Relaxed structures: Rb4HCl3

Films of Rb4HCl3 with (110) faces were cut to different thicknesses. Each has the bulk's composition, and bare surfaces. Indices refer to the conventional cell of the ordered crystal (P4/mmm). On the cubic axes of the simpler crystal in which H and Cl aren't told apart, (110) is of the type {100}. The in-plane lattice was held at the bulk's, and all atoms relaxed.

The (110) surface of Rb4HCl3 (P4/mmm), 6.5 Å film, relaxed in PBEsol (Quantum ESPRESSO):
16
Lattice="12.8403 0 0 0 6.4671 0 0 0 16.2359" pbc="T T F"
Cl 0 0 6.485
Rb 3.334 0 6.512
Rb 9.507 0 6.512
Rb 0 3.234 6.536
Cl 3.237 3.234 6.499
Cl 9.603 3.234 6.499
H 6.42 0 6.743
Rb 6.42 3.234 6.669
H 6.42 3.234 9.493
Rb 6.42 0 9.567
Rb 0 0 9.7
Cl 3.237 0 9.736
Cl 9.603 0 9.736
Rb 3.334 3.234 9.724
Rb 9.507 3.234 9.724
Cl 0 3.234 9.751

The (110) surface of Rb4HCl3 (P4/mmm), 9.7 Å film, relaxed in PBEsol (Quantum ESPRESSO):
24
Lattice="12.8403 0 0 0 6.4671 0 0 0 19.4718" pbc="T T F"
Cl 0 0 6.472
Rb 3.351 0 6.501
Rb 9.489 0 6.501
Rb 0 3.234 6.498
Cl 3.25 3.234 6.487
Cl 9.59 3.234 6.487
H 6.42 0 6.823
Rb 6.42 3.234 6.83
Rb 0 0 9.736
Cl 3.226 0 9.736
Rb 6.42 0 9.736
Cl 9.614 0 9.736
Cl 0 3.234 9.736
Rb 3.283 3.234 9.736
H 6.42 3.234 9.736
Rb 9.557 3.234 9.736
H 6.42 0 12.648
Rb 6.42 3.234 12.641
Cl 0 0 13
Rb 3.351 0 12.971
Rb 9.489 0 12.971
Rb 0 3.234 12.974
Cl 3.25 3.234 12.985
Cl 9.59 3.234 12.985

The (110) surface of Rb4HCl3 (P4/mmm), 12.9 Å film, relaxed in PBEsol (Quantum ESPRESSO):
32
Lattice="12.8403 0 0 0 6.4671 0 0 0 22.7077" pbc="T T F"
Cl 0 0 6.456
Rb 3.366 0 6.509
Rb 9.474 0 6.509
Rb 0 3.234 6.489
Cl 3.257 3.234 6.491
Cl 9.583 3.234 6.491
H 6.42 0 6.916
Rb 6.42 3.234 6.902
Rb 0 0 9.703
Cl 3.229 0 9.729
Cl 9.611 0 9.729
Cl 0 3.234 9.721
Rb 3.293 3.234 9.736
Rb 9.547 3.234 9.736
Rb 6.42 0 9.849
H 6.42 3.234 9.808
H 6.42 0 12.9
Rb 6.42 3.234 12.859
Cl 0 0 12.986
Rb 3.293 0 12.972
Rb 9.547 0 12.972
Rb 0 3.234 13.004
Cl 3.229 3.234 12.979
Cl 9.611 3.234 12.979
Rb 6.42 0 15.805
H 6.42 3.234 15.792
Rb 0 0 16.219
Cl 3.257 0 16.216
Cl 9.583 0 16.216
Rb 3.366 3.234 16.199
Rb 9.474 3.234 16.199
Cl 0 3.234 16.251

The (110) surface of Rb4HCl3 (P4/mmm), 16.2 Å film, relaxed in PBEsol (Quantum ESPRESSO):
40
Lattice="12.8403 0 0 0 6.4671 0 0 0 25.9435" pbc="T T F"
Cl 0 0 6.45
Rb 3.37 0 6.515
Rb 9.47 0 6.515
Rb 0 3.234 6.481
Cl 3.262 3.234 6.495
Cl 9.578 3.234 6.495
H 6.42 0 6.947
Rb 6.42 3.234 6.934
Rb 0 0 9.696
Cl 3.231 0 9.733
Cl 9.609 0 9.733
Cl 0 3.234 9.708
Rb 3.3 3.234 9.738
Rb 9.541 3.234 9.738
Rb 6.42 0 9.888
H 6.42 3.234 9.86
Cl 0 0 12.972
Rb 3.31 0 12.972
H 6.42 0 12.972
Rb 9.53 0 12.972
Rb 0 3.234 12.972
Cl 3.234 3.234 12.972
Rb 6.42 3.234 12.972
Cl 9.606 3.234 12.972
Rb 6.42 0 16.056
H 6.42 3.234 16.084
Rb 0 0 16.247
Cl 3.231 0 16.211
Cl 9.609 0 16.211
Cl 0 3.234 16.235
Rb 3.3 3.234 16.205
Rb 9.541 3.234 16.205
H 6.42 0 18.997
Rb 6.42 3.234 19.009
Rb 3.37 0 19.429
Rb 9.47 0 19.429
Cl 3.262 3.234 19.449
Cl 9.578 3.234 19.449
Cl 0 0 19.494
Rb 0 3.234 19.463
